Relaxed structures from a DFT study of these cases:
- a C vacancy with N in place of Si beside it near the interface of SiO2 on the polar faces of 4H-SiC
- a C vacancy near the interface of SiO2 on the polar faces of 4H-SiC

They can include metastable forms and reference structures, such as a clean host or a free molecule. Learned potentials proposed many of the starting structures, and made any amorphous part.

A periodic cell (C90H8O63Si120, charge -2), relaxed in HSE06:
281
Lattice="11.0972 0 0 -0.4268 11.089 0 -0.8096 0.6209 25.9901" pbc="T T T"
C 4.048 4.645 0.502
C 4.924 1.642 0.647
C 3.156 7.636 0.63
C 7.952 1.055 0.736
C 0.957 5.308 0.725
C 6.143 6.874 0.704
C 8.26 9.042 0.707
C 10.837 0.122 0.772
C 1.874 2.39 0.757
C 10 3.06 0.793
C 7.02 3.9 0.778
C 9.171 6.077 0.808
C 0.169 8.3 0.806
C 5.295 9.826 0.782
C 2.307 10.571 0.761
Si 3.614 2.906 1.237
Si 2.739 5.863 1.177
Si 5.725 5.14 1.3
Si 4.864 8.097 1.341
Si 7.021 10.336 1.286
Si 1.447 0.671 1.388
Si 6.587 2.185 1.359
Si 0.593 3.586 1.39
Si 8.724 4.329 1.399
Si -0.238 6.594 1.443
Si 7.842 7.332 1.359
Si 1.882 8.829 1.352
Si 9.969 9.509 1.389
Si 4.024 11.052 1.368
Si 9.619 1.374 1.509
C 2.74 5.857 3.112
C 6.583 2.16 3.232
C 3.608 2.909 3.15
C 5.717 5.125 3.188
C 7.864 7.331 3.233
C 4.867 8.084 3.215
C 1.893 8.816 3.228
C 7.022 10.323 3.195
C 4.024 11.045 3.236
C 1.454 0.676 3.256
C 9.589 1.396 3.334
C 0.603 3.615 3.253
C 8.723 4.367 3.26
C -0.234 6.581 3.287
C 9.986 9.53 3.261
Si 5.3 3.399 3.839
Si 2.324 4.141 3.808
Si 4.437 6.353 3.828
Si 6.58 8.583 3.847
Si 6.157 0.441 3.872
Si 3.171 1.186 3.854
Si 0.198 1.903 3.927
Si 8.287 2.643 3.898
Si 10.434 4.852 3.895
Si 7.428 5.605 3.859
Si 1.486 7.082 3.854
Si 9.57 7.813 3.898
Si 3.595 9.317 3.872
Si 0.606 10.034 3.887
Si 8.713 10.76 3.912
C 3.167 1.183 5.734
C 5.302 3.397 5.718
C 2.32 4.149 5.689
C 7.437 5.608 5.737
C 4.446 6.357 5.72
C 1.485 7.084 5.736
C 6.58 8.578 5.738
C 6.155 0.431 5.752
C 0.187 1.903 5.79
C 8.285 2.643 5.764
C 10.434 4.858 5.76
C 9.576 7.815 5.769
C 3.596 9.315 5.752
C 0.61 10.034 5.767
C 8.711 10.763 5.783
Si 3.588 2.918 6.34
Si 1.472 0.673 6.405
Si 9.563 1.406 6.399
Si 6.567 2.156 6.386
Si 0.634 3.637 6.378
Si 8.722 4.37 6.378
Si 5.724 5.122 6.36
Si 2.754 5.851 6.379
Si -0.221 6.583 6.376
Si 7.856 7.337 6.373
Si 4.873 8.082 6.384
Si 1.899 8.805 6.396
Si 10.001 9.54 6.41
Si 6.998 10.294 6.413
Si 4.018 11.044 6.4
C 6.56 2.157 8.245
C 3.564 2.936 8.169
C 0.641 3.63 8.24
C 8.735 4.367 8.241
C 5.732 5.126 8.223
C -0.21 6.582 8.24
C 7.858 7.344 8.239
C 1.468 0.666 8.274
C 9.556 1.399 8.262
C 2.759 5.849 8.26
C 4.879 8.086 8.269
C 1.901 8.796 8.273
C 10.002 9.541 8.284
C 6.994 10.302 8.295
C 4.008 11.044 8.273
Si 6.996 3.874 8.846
Si 9.165 6.12 8.831
Si 7.832 0.953 8.937
Si 4.803 1.733 8.922
Si 1.922 2.398 8.912
Si 10.047 3.111 8.854
Si 4.04 4.602 8.904
Si 1.064 5.338 8.909
Si 6.155 6.843 8.897
Si 3.185 7.562 8.922
Si 0.195 8.3 8.907
Si 8.28 9.064 8.912
Si 5.276 9.826 8.942
Si 2.32 10.522 8.928
Si -0.674 11.277 8.916
C 10.107 3.087 10.707
C 7.06 3.907 10.681
C 9.187 6.131 10.673
C 7.806 0.975 10.841
C 2.018 2.342 10.781
C 4.11 4.512 10.77
C 1.087 5.312 10.807
C 6.168 6.855 10.786
C 3.202 7.519 10.819
C 0.185 8.271 10.788
C 8.275 9.066 10.798
C 5.257 9.855 10.841
C 2.272 10.449 10.802
C -0.689 11.274 10.8
Si 8.788 4.36 11.099
Si 4.113 2.406 11.205
Si 1.486 0.667 11.396
Si 0.72 3.562 11.439
Si 5.78 5.084 11.375
Si 2.832 5.734 11.434
Si -0.227 6.536 11.391
Si 7.888 7.305 11.383
Si 1.895 8.749 11.419
Si 10.009 9.538 11.388
Si 6.982 10.319 11.441
Si 9.564 1.44 11.452
Si 6.533 2.296 11.541
Si 4.888 8.088 11.463
Si 3.892 11.07 11.567
C 8.784 4.319 12.822
C 1.509 0.654 13.268
C 5.849 5.06 13.272
C 2.823 5.809 13.34
C -0.253 6.51 13.289
C 7.924 7.258 13.276
C 1.893 8.759 13.296
C 10.028 9.54 13.255
C 7.028 10.274 13.33
C 9.609 1.439 13.423
C 0.619 3.593 13.395
C 4.932 8.036 13.405
C 6.684 2.179 13.479
C 4.022 10.928 13.487
C 3.646 2.878 13.646
Si 10.251 4.766 13.832
Si 7.674 5.417 13.784
Si 9.622 7.793 13.831
Si 8.398 2.87 13.9
Si 4.579 6.269 13.906
Si 1.463 7.022 13.876
Si 6.676 8.513 13.943
Si 0.636 10.021 13.87
Si 8.743 10.766 13.914
Si 6.179 0.421 13.98
Si 3.199 1.144 14.01
Si 0.258 1.849 13.972
Si 5.368 3.392 14.013
Si 2.324 4.126 14.037
Si 3.568 9.188 14.05
C 8.794 4.413 15.134
H 1.313 7.083 15.326
O 9.556 7.925 15.468
O 0.637 10.163 15.526
O 6.084 0.395 15.609
O 2.946 0.923 15.643
O 0.42 1.62 15.649
O 5.655 3.681 15.643
O 4.78 6.166 15.554
O 7.004 8.543 15.583
O 8.747 10.497 15.552
O 1.958 4.503 15.651
O 3.314 8.88 15.67
Si 8.5 8.984 16.099
Si 1.503 0.49 16.209
H 8.784 4.469 16.218
Si 5.199 4.936 16.526
Si 6.214 0.744 17.149
H 10.398 1.76 17.054
Si 2.396 5.112 17.074
Si 3.067 8.216 17.124
O 2.432 6.726 17.15
O 7.449 1.762 17.34
O 3.88 4.548 17.39
O 4.888 1.478 17.744
O 6.233 5.346 17.706
O 8.743 8.931 17.68
O 4.521 8.179 17.826
O 1.167 11.46 17.825
O 10.03 1.598 17.936
O 6.045 10.418 17.916
O 2.08 9.077 18.089
O 1.508 4.563 18.323
Si 8.608 2.165 18.375
O 8.676 3.786 18.532
O 8.928 6.481 18.73
Si 5.557 9.069 18.659
Si 8.374 7.992 18.928
Si 1.467 10.307 18.933
Si 4.55 2.224 19.137
O 6.769 8.083 19.069
O 2.986 2.591 19.302
Si 5.847 5.058 19.279
O 5.464 3.498 19.436
Si 8.663 5.077 19.5
Si 1.879 3.703 19.644
O 0.07 10.002 19.681
O 8.197 1.458 19.778
H 4.795 5.932 19.792
O 4.843 9.54 20.021
O 0.523 3.007 20.198
O 7.196 5.238 20.165
O 2.5 10.671 20.157
O 4.966 1.161 20.276
O 9.035 8.598 20.262
O 9.765 4.849 20.657
Si 4.046 10.771 20.665
Si 10.08 9.684 20.822
O 2.424 4.655 20.875
Si 8.675 1.165 21.278
Si -0.522 3.599 21.292
O 9.242 10.973 21.325
O 9.542 2.458 21.745
O 1.043 6.698 21.763
O -0.26 9.009 22.087
O 7.344 0.944 22.199
Si 1.647 5.246 22.171
O 4.5 10.702 22.224
O 0.405 4.221 22.489
Si 0.185 7.63 22.768
Si 5.615 11.544 23.058
O 9.961 6.787 23.218
O 2.527 5.503 23.504
O 5.222 1.59 23.834
O 1.14 7.916 24.048
O 8.818 4.465 24.119
O 4.106 3.711 24.233
O 9.746 2.042 24.336
O 5.062 6.009 24.314
O 3.921 8.197 24.279
O 6.659 8.264 24.295
O 2.356 10.121 24.337
O 6.156 10.666 24.289
O -0.012 11.267 24.345
O 2.626 1.585 24.369
O 8.698 10.39 24.352
Si 9.576 5.879 24.49
Si 3.669 5.185 24.615
Si 4.074 2.214 24.759
Si 5.303 7.528 24.834
Si 2.426 8.572 24.778
Si 7.3 9.69 24.848
Si 1.488 11.333 24.916
Si 9.62 11.64 24.907
Si 8.784 3.128 25.068
O 7.436 2.149 25.348
O -0.112 5.677 25.303
O 8.535 6.766 25.363
H 0.981 3.017 25.654
H 6.242 4.508 25.675
H -0.662 8.878 25.703
H 4.459 10.458 25.68

A periodic cell (C90H8O63Si120, charge -2), relaxed in HSE06:
281
Lattice="11.0972 0 0 -0.4268 11.089 0 -0.8096 0.6209 25.9901" pbc="T T T"
C 4.079 4.635 0.507
C 3.187 7.625 0.63
C 7.988 1.047 0.73
C 4.955 1.636 0.65
C 0.991 5.3 0.728
C 6.176 6.865 0.701
C 8.295 9.031 0.701
C 10.875 0.112 0.77
C 1.908 2.381 0.764
C 10.038 3.053 0.793
C 7.056 3.893 0.773
C 9.206 6.071 0.804
C 0.204 8.29 0.807
C 5.326 9.819 0.78
C 2.339 10.561 0.764
Si 3.647 2.898 1.245
Si 2.772 5.853 1.184
Si 5.759 5.131 1.298
Si 4.897 8.089 1.338
Si 7.056 10.327 1.278
Si 1.483 0.663 1.394
Si 6.622 2.178 1.354
Si 0.63 3.579 1.399
Si 8.76 4.324 1.393
Si -0.204 6.585 1.446
Si 7.876 7.322 1.354
Si 1.915 8.82 1.355
Si 10.004 9.499 1.387
Si 4.056 11.044 1.37
Si 9.657 1.364 1.504
C 2.772 5.845 3.122
C 6.622 2.153 3.226
C 3.643 2.9 3.158
C 5.751 5.115 3.186
C 7.9 7.321 3.227
C 4.9 8.074 3.211
C 1.929 8.807 3.233
C 7.06 10.312 3.183
C 4.058 11.037 3.237
C 1.495 0.668 3.263
C 9.633 1.385 3.326
C 0.644 3.609 3.265
C 8.763 4.363 3.253
C -0.197 6.573 3.291
C 10.024 9.521 3.259
Si 5.334 3.39 3.84
Si 2.366 4.127 3.832
Si 4.47 6.343 3.826
Si 6.614 8.571 3.838
Si 6.197 0.428 3.859
Si 3.212 1.18 3.869
Si 0.238 1.895 3.932
Si 8.333 2.636 3.879
Si 10.471 4.845 3.901
Si 7.462 5.595 3.856
Si 1.521 7.075 3.862
Si 9.604 7.805 3.896
Si 3.631 9.309 3.873
Si 0.644 10.028 3.892
Si 8.75 10.751 3.904
C 6.2 0.415 5.73
C 8.344 2.637 5.732
C 5.341 3.384 5.719
C 2.371 4.127 5.728
C 7.466 5.596 5.734
C 4.473 6.346 5.714
C 1.518 7.08 5.747
C 6.612 8.563 5.724
C 3.215 1.175 5.759
C 0.233 1.896 5.794
C 10.473 4.851 5.769
C 9.608 7.809 5.768
C 3.634 9.307 5.753
C 0.648 10.034 5.776
C 8.749 10.754 5.772
Si 6.632 2.143 6.337
Si 1.516 0.673 6.422
Si 9.606 1.396 6.388
Si 3.651 2.895 6.401
Si 0.672 3.627 6.394
Si 8.754 4.359 6.372
Si 5.749 5.111 6.356
Si 2.785 5.846 6.389
Si -0.192 6.582 6.381
Si 7.885 7.326 6.367
Si 4.906 8.066 6.376
Si 1.937 8.807 6.404
Si 10.035 9.535 6.408
Si 7.036 10.276 6.397
Si 4.074 11.032 6.404
C 9.606 1.386 8.245
C 6.665 2.142 8.153
C 8.758 4.359 8.235
C 5.738 5.115 8.217
C -0.191 6.589 8.246
C 7.88 7.331 8.23
C 1.518 0.676 8.301
C 3.66 2.893 8.277
C 0.678 3.623 8.264
C 2.775 5.848 8.273
C 4.905 8.059 8.259
C 1.936 8.815 8.286
C 10.035 9.539 8.279
C 7.032 10.272 8.268
C 4.081 11.027 8.276
Si 10.061 3.1 8.85
Si 7 3.85 8.822
Si 9.178 6.109 8.826
Si 7.885 0.919 8.914
Si 5.018 1.681 8.944
Si 1.973 2.406 8.947
Si 4.051 4.612 8.93
Si 1.071 5.346 8.915
Si 6.179 6.82 8.891
Si 3.206 7.57 8.924
Si 0.224 8.31 8.908
Si 8.314 9.048 8.904
Si 5.329 9.779 8.934
Si 2.392 10.55 8.939
Si -0.636 11.273 8.917
C 6.906 3.781 10.642
C 10.054 3.077 10.701
C 9.154 6.089 10.664
C 7.801 0.904 10.784
C 1.991 2.416 10.848
C 4.015 4.679 10.819
C 1.046 5.339 10.815
C 6.174 6.801 10.781
C 3.189 7.58 10.822
C 0.215 8.301 10.791
C 8.314 9.028 10.79
C 5.335 9.705 10.822
C 2.408 10.577 10.825
C -0.657 11.283 10.801
Si 8.661 4.292 11.06
Si 5.994 1.966 11.288
Si 1.511 0.693 11.414
Si 9.509 1.416 11.425
Si 5.771 5.052 11.37
Si -0.267 6.551 11.386
Si 7.883 7.281 11.373
Si 1.931 8.835 11.422
Si 10.023 9.544 11.386
Si 7.019 10.277 11.412
Si 0.623 3.606 11.452
Si 2.748 5.86 11.453
Si 4.908 8.027 11.459
Si 3.731 2.965 11.597
Si 4.175 11.013 11.577
C 8.692 4.312 12.783
C 1.464 0.674 13.276
C 5.789 5.057 13.267
C -0.308 6.511 13.287
C 7.885 7.251 13.271
C 1.863 8.787 13.296
C 10.004 9.545 13.258
C 7.001 10.261 13.313
C 9.544 1.436 13.404
C 6.534 2.134 13.396
C 0.534 3.614 13.403
C 2.755 5.854 13.363
C 4.902 8.03 13.406
C 3.994 10.925 13.504
C 3.53 2.95 13.568
Si 8.263 2.838 13.802
Si 10.147 4.759 13.814
Si 7.605 5.41 13.769
Si 9.578 7.796 13.828
Si 4.532 6.276 13.911
Si 1.396 7.063 13.886
Si 6.647 8.511 13.937
Si 0.604 10.038 13.876
Si 8.702 10.762 13.905
Si 6.147 0.417 13.975
Si 3.15 1.144 13.986
Si 0.185 1.861 13.969
Si 5.325 3.385 13.979
Si 2.204 4.194 14.063
Si 3.538 9.191 14.053
C 8.681 4.38 15.095
H 1.237 7.144 15.336
O 9.524 7.927 15.466
O 0.648 10.198 15.53
O 8.721 10.496 15.546
O 2.919 1.026 15.624
O 0.378 1.637 15.645
O 5.52 3.637 15.622
O 4.74 6.154 15.555
O 6.974 8.54 15.579
O 5.671 11.451 15.615
O 1.898 4.521 15.681
O 3.296 8.878 15.674
Si 8.467 8.986 16.097
Si 1.489 0.535 16.205
H 8.667 4.424 16.18
Si 5.147 4.914 16.516
H 10.365 1.743 17.041
Si 2.355 5.13 17.103
Si 3.051 8.224 17.13
Si 6.205 0.726 17.151
O 2.397 6.741 17.159
O 7.419 1.766 17.358
O 3.836 4.558 17.405
O 4.866 1.45 17.74
O 6.215 5.301 17.672
O 8.716 8.931 17.676
O 4.506 8.173 17.83
O 1.18 11.489 17.817
O 10.009 1.574 17.926
O 6.039 10.409 17.934
O 2.073 9.098 18.089
Si 8.597 2.16 18.376
O 1.481 4.572 18.354
O 8.688 3.781 18.52
O 8.923 6.48 18.731
Si 5.545 9.058 18.669
Si 8.363 7.991 18.928
Si 1.463 10.33 18.93
Si 4.538 2.205 19.131
O 6.757 8.07 19.079
O 2.975 2.583 19.296
Si 5.84 5.036 19.254
O 5.453 3.48 19.421
Si 8.662 5.07 19.492
Si 1.874 3.693 19.659
O 0.06 10.025 19.666
O 8.198 1.464 19.786
H 4.795 5.92 19.763
O 4.824 9.527 20.029
O 7.187 5.221 20.141
O 0.519 2.998 20.214
O 2.492 10.681 20.162
O 4.963 1.153 20.276
O 9.034 8.604 20.254
O 9.758 4.845 20.656
Si 4.04 10.767 20.672
Si 10.083 9.687 20.814
O 2.434 4.634 20.89
Si 8.679 1.164 21.284
Si -0.527 3.601 21.302
O 9.248 10.975 21.329
O 9.538 2.46 21.758
O 1.071 6.694 21.761
O -0.243 9.004 22.066
O 7.348 0.937 22.2
Si 1.659 5.239 22.18
O 4.503 10.701 22.228
O 0.403 4.229 22.494
Si 0.211 7.633 22.76
Si 5.626 11.532 23.063
O 9.993 6.785 23.217
O 2.54 5.492 23.514
O 5.245 1.579 23.848
O 1.167 7.926 24.037
O 8.856 4.46 24.12
O 4.128 3.703 24.231
O 9.791 2.036 24.337
O 5.083 5.999 24.311
O 3.949 8.188 24.276
O 6.69 8.251 24.29
O 2.396 10.118 24.343
O 8.724 10.388 24.347
O 6.178 10.648 24.283
O 0.02 11.247 24.343
O 2.647 1.581 24.374
Si 9.614 5.875 24.49
Si 3.691 5.176 24.617
Si 4.095 2.209 24.765
Si 5.332 7.518 24.831
Si 2.456 8.566 24.777
Si 7.33 9.679 24.842
Si 1.517 11.324 24.919
Si 9.655 11.63 24.906
Si 8.826 3.122 25.067
O 7.478 2.141 25.343
O -0.075 5.674 25.304
O 8.575 6.767 25.36
H 1.014 3.01 25.661
H 6.277 4.502 25.67
H -0.625 8.865 25.704
H 4.486 10.452 25.679

A periodic cell (C90H8NO63Si119, charge -4, net moment 1 μB), relaxed in r2SCAN:
281
Lattice="11.0972 0 0 -0.4268 11.089 0 -0.8096 0.6209 25.9901" pbc="T T T"
C 4.072 4.621 0.485
C 4.945 1.623 0.628
C 3.183 7.613 0.609
C 10.865 0.093 0.736
C 7.98 1.034 0.717
C 1.907 2.369 0.734
C 0.99 5.283 0.717
C 6.177 6.844 0.675
C 8.291 9.014 0.675
C 2.328 10.549 0.741
C 10.027 3.047 0.754
C 7.044 3.879 0.756
C 9.198 6.053 0.797
C 0.195 8.273 0.781
C 5.318 9.8 0.759
Si 3.642 2.885 1.229
Si 2.776 5.838 1.175
Si 6.608 2.164 1.337
Si 5.746 5.115 1.292
Si 7.868 7.309 1.342
Si 4.897 8.066 1.324
Si 1.905 8.803 1.331
Si 7.05 10.306 1.268
Si 4.049 11.029 1.348
Si 1.464 0.656 1.372
Si 0.621 3.552 1.378
Si 8.751 4.304 1.373
Si -0.21 6.571 1.428
Si 9.996 9.486 1.365
Si 9.663 1.354 1.482
C 3.632 2.88 3.148
C 2.77 5.822 3.114
C 1.486 0.645 3.24
C 6.607 2.134 3.208
C 0.636 3.594 3.243
C 8.753 4.338 3.24
C 5.744 5.094 3.181
C 7.892 7.299 3.217
C 4.895 8.052 3.194
C 1.917 8.78 3.209
C 10.016 9.505 3.242
C 7.052 10.286 3.17
C 4.051 11.016 3.215
C 9.614 1.372 3.308
C -0.207 6.557 3.272
Si 6.192 0.408 3.839
Si 3.198 1.155 3.848
Si 5.325 3.365 3.832
Si 2.352 4.107 3.823
Si 4.464 6.323 3.814
Si 1.514 7.045 3.848
Si 6.605 8.552 3.823
Si 3.621 9.28 3.846
Si 0.226 1.878 3.891
Si 8.312 2.609 3.877
Si 10.467 4.826 3.883
Si 7.455 5.572 3.851
Si 9.598 7.786 3.882
Si 0.64 10.007 3.872
Si 8.738 10.74 3.884
C 6.186 0.39 5.715
C 3.201 1.145 5.736
C 8.316 2.613 5.742
C 5.327 3.354 5.724
C 2.368 4.096 5.728
C 7.459 5.573 5.736
C 4.474 6.317 5.717
C 1.513 7.043 5.742
C 6.608 8.538 5.717
C 3.621 9.26 5.719
C 0.225 1.879 5.763
C 10.465 4.829 5.753
C 9.601 7.787 5.762
C 0.639 10.006 5.762
C 8.744 10.737 5.759
Si 1.5 0.653 6.398
Si 9.603 1.386 6.372
Si 6.599 2.109 6.366
Si 3.641 2.853 6.409
Si 0.664 3.606 6.382
Si 8.75 4.337 6.367
Si 5.744 5.078 6.367
Si 2.789 5.811 6.394
Si -0.198 6.555 6.375
Si 7.878 7.306 6.369
Si 4.903 8.042 6.372
Si 1.928 8.773 6.386
Si 10.025 9.516 6.398
Si 7.028 10.261 6.382
Si 4.053 10.986 6.357
C 9.612 1.394 8.23
C 6.601 2.096 8.213
C 8.761 4.344 8.229
C 5.746 5.079 8.244
C -0.194 6.567 8.25
C 7.877 7.319 8.242
C 4.042 10.95 8.192
C 1.495 0.66 8.279
C 3.648 2.833 8.299
C 0.675 3.613 8.257
C 2.797 5.806 8.296
C 4.912 8.039 8.268
C 1.923 8.774 8.271
C 10.023 9.529 8.277
C 7.028 10.272 8.254
Si 7.019 3.811 8.823
Si 9.175 6.095 8.838
Si 7.896 0.929 8.89
Si 10.065 3.104 8.859
Si 1.082 5.33 8.92
Si 6.178 6.794 8.907
Si 3.213 7.545 8.924
Si 0.212 8.296 8.903
Si 8.296 9.054 8.907
Si 5.318 9.787 8.915
Si 2.358 10.517 8.901
Si -0.652 11.269 8.91
Si 4.931 1.521 9.014
Si 1.949 2.385 8.951
Si 4.072 4.533 8.958
C 10.086 3.124 10.722
C 7.05 3.652 10.676
C 9.166 6.121 10.689
C 7.813 1.145 10.789
C 1.083 5.351 10.828
C 6.174 6.778 10.806
C 3.216 7.556 10.826
C 0.204 8.319 10.79
C 8.267 9.109 10.799
C 5.289 9.895 10.81
C 2.326 10.571 10.783
C -0.695 11.298 10.801
C 1.9 2.413 10.851
C 4.087 4.476 10.875
N 6.787 2.21 11.066
Si 8.733 4.325 11.143
Si 4.404 0.313 11.373
Si 1.457 0.688 11.414
Si -0.24 6.575 11.397
Si 7.876 7.322 11.391
Si 1.931 8.839 11.412
Si 9.998 9.571 11.396
Si 6.971 10.431 11.441
Si 9.553 1.476 11.468
Si 0.631 3.634 11.475
Si 5.823 4.952 11.451
Si 2.815 5.795 11.473
Si 4.915 8.117 11.456
Si 3.615 2.721 11.672
C 8.724 4.323 12.874
C 1.477 0.7 13.288
C -0.272 6.558 13.293
C 7.909 7.297 13.285
C 1.894 8.834 13.289
C 10.015 9.581 13.273
C 7.014 10.327 13.339
C 9.581 1.486 13.449
C 0.577 3.656 13.441
C 5.827 5.066 13.362
C 2.798 5.876 13.379
C 4.927 8.089 13.395
C 4.042 11.051 13.411
C 3.57 2.962 13.628
Si 7.654 5.458 13.839
Si 9.604 7.835 13.844
Si 10.195 4.815 13.872
Si 4.567 6.334 13.932
Si 1.439 7.105 13.872
Si 6.666 8.569 13.937
Si 0.618 10.069 13.885
Si 8.717 10.813 13.929
Si 3.181 1.167 14.001
Si 0.213 1.901 13.99
C 6.653 2.181 14.013
Si 8.306 2.878 13.982
Si 3.584 9.295 13.999
Si 6.171 0.468 14.081
Si 2.258 4.222 14.099
Si 5.371 3.401 14.165
C 8.796 4.517 15.198
H 1.272 7.186 15.317
O 9.549 7.964 15.49
O 2.937 1.006 15.645
O 4.725 6.331 15.598
O 6.984 8.555 15.589
O 3.314 8.986 15.641
O 0.641 10.219 15.552
O 8.73 10.527 15.579
O 0.403 1.682 15.672
O 1.967 4.575 15.729
O 5.552 11.144 15.696
O 5.336 3.8 15.795
Si 8.47 9.01 16.113
Si 1.495 0.561 16.22
H 8.813 4.638 16.279
Si 5.092 5.13 16.623
H 10.347 1.741 17.039
Si 2.31 5.264 17.146
Si 3.055 8.321 17.089
Si 6.173 0.645 17.153
O 2.29 6.882 17.157
O 7.375 1.719 17.309
O 3.807 4.85 17.581
O 4.837 1.396 17.733
O 8.671 8.934 17.705
O 1.567 0.474 17.844
O 6.202 5.474 17.762
O 4.511 8.187 17.801
O 9.968 1.57 17.919
O 2.139 9.226 18.085
O 6.072 10.416 18.069
Si 8.536 2.14 18.338
O 1.416 4.648 18.365
O 8.618 3.764 18.505
O 8.875 6.468 18.719
Si 5.512 9.05 18.713
Si 8.323 7.979 18.947
Si 1.446 10.399 18.941
Si 4.54 2.212 19.093
O 2.983 2.643 19.221
O 6.719 8.063 19.16
O 5.483 3.481 19.336
Si 5.837 5.06 19.316
Si 8.643 5.051 19.481
Si 1.867 3.726 19.629
O 0.038 10.014 19.636
O 8.144 1.45 19.76
H 4.801 5.882 19.933
O 4.703 9.508 20.033
O 0.537 2.98 20.192
O 7.197 5.192 20.2
O 2.429 10.763 20.209
O 4.937 1.181 20.276
O 9.032 8.572 20.267
O 9.787 4.839 20.603
Si 3.996 10.797 20.682
Si 10.072 9.68 20.8
O 2.432 4.642 20.878
Si 8.653 1.161 21.253
Si -0.522 3.59 21.271
O 9.229 10.973 21.294
O 9.523 2.459 21.708
O 1.05 6.695 21.734
O -0.238 9.018 22.054
O 7.335 0.939 22.188
Si 1.648 5.245 22.169
O 4.487 10.714 22.226
O 0.396 4.221 22.472
Si 0.199 7.636 22.747
Si 5.617 11.536 23.066
O 9.973 6.791 23.187
O 2.526 5.507 23.498
O 5.238 1.589 23.836
O 1.159 7.918 24.018
O 8.869 4.447 24.061
O 4.09 3.692 24.188
O 3.946 8.176 24.248
O 6.68 8.239 24.247
O 2.633 1.565 24.337
O 9.783 2.021 24.295
O 5.076 5.982 24.276
O 2.393 10.106 24.31
O 8.708 10.375 24.294
O 6.166 10.636 24.271
O 0.01 11.223 24.309
Si 9.607 5.866 24.464
Si 3.677 5.167 24.607
Si 4.073 2.204 24.754
Si 5.33 7.499 24.811
Si 2.454 8.555 24.765
Si 7.324 9.662 24.822
Si 1.508 11.307 24.901
Si 9.644 11.613 24.877
Si 8.816 3.116 25.032
O 7.463 2.139 25.292
O -0.073 5.671 25.263
O 8.555 6.749 25.33
H 1.018 3.005 25.63
H 6.27 4.489 25.652
H -0.638 8.846 25.677
H 4.475 10.434 25.658
